Relaxed crystal structures

RuAl3 (I4/mmm), relaxed in r2SCAN:
{"group": "I4/mmm", "cell": {"a": 3.819, "c": 7.769}, "sites": [["Ru", "2a", 0, 0, 0], ["Al", "2b", 0, 0, 0.5], ["Al", "4d", 0, 0.5, 0.25]]}

RuB3 (P-6m2), relaxed in r2SCAN:
{"group": "P-6m2", "cell": {"a": 2.89, "c": 4.544}, "sites": [["Ru", "1a", 0, 0, 0], ["B", "1b", 0, 0, 0.5], ["B", "2h", "1/3", "2/3", 0.3225]]}

RuBe3 (Pmmn), relaxed in r2SCAN:
{"group": "Pmmn", "origin": 1, "cell": {"a": 4.523, "b": 3.688, "c": 4.4}, "sites": [["Ru", "2a", 0, 0, 0.6222], ["Be", "2b", 0, 0.5, 0.2988], ["Be", "4f", 0.2451, 0, 0.1436]]}

RuOs3 (P63/mmc), relaxed in r2SCAN:
{"group": "P6_3/mmc", "cell": {"a": 5.454, "c": 4.309}, "sites": [["Ru", "2c", "1/3", "2/3", 0.25], ["Os", "6h", 0.8335, 0.667, 0.25]]}

RuAl3 (Pm-3m), relaxed in r2SCAN:
{"group": "Pm-3m", "cell": {"a": 3.837}, "sites": [["Ru", "1a", 0, 0, 0], ["Al", "3c", 0, 0.5, 0.5]]}

RuAl3 (I4/mmm), relaxed in r2SCAN:
{"group": "I4/mmm", "cell": {"a": 3.783, "c": 15.835}, "sites": [["Ru", "4e", 0, 0, 0.1303], ["Al", "4c", 0, 0.5, 0], ["Al", "4d", 0, 0.5, 0.25], ["Al", "4e", 0, 0, 0.3777]]}

RuSi3 (P63/mmc), relaxed in r2SCAN:
{"group": "P6_3/mmc", "cell": {"a": 4.223, "c": 7.371}, "sites": [["Ru", "2c", "1/3", "2/3", 0.25], ["Si", "2b", 0, 0, 0.25], ["Si", "4f", "1/3", "2/3", 0.5845]]}

RuBe3 (Pmma), relaxed in r2SCAN:
{"group": "Pmma", "cell": {"a": 7.518, "b": 4.487, "c": 4.391}, "sites": [["Ru", "2a", 0, 0, 0], ["Ru", "2f", 0.25, 0.5, 0.2529], ["Be", "2b", 0, 0.5, 0], ["Be", "4h", 0, 0.2487, 0.5], ["Be", "2e", 0.25, 0, 0.3477], ["Be", "4k", 0.25, 0.2549, 0.7791]]}

RuBe3 (Pnma), relaxed in r2SCAN:
{"group": "Pnma", "cell": {"a": 5.792, "b": 5.762, "c": 4.323}, "sites": [["Ru", "4c", 0.9679, 0.25, 0.8768], ["Be", "4c", 0.1086, 0.25, 0.3759], ["Be", "8d", 0.1866, -0.0554, 0.5969]]}

RuBe3 (P21/c), relaxed in r2SCAN:
{"group": "P2_1/n", "cell": {"a": 4.357, "b": 5.874, "c": 5.622, "beta": 86.59}, "sites": [["Ru", "4e", 0.8825, 0.9595, 0.263], ["Be", "4e", 0.3908, 0.0884, 0.3396], ["Be", "4e", 0.6194, 0.1511, 0.9546], ["Be", "4e", 0.6617, 0.2465, 0.5764]]}

RuBe3 (I4mm), relaxed in r2SCAN:
{"group": "I4mm", "cell": {"a": 3.153, "c": 7.509}, "sites": [["Ru", "2a", 0, 0, 0], ["Be", "2a", 0, 0, 0.4629], ["Be", "4b", 0, 0.5, 0.2452]]}
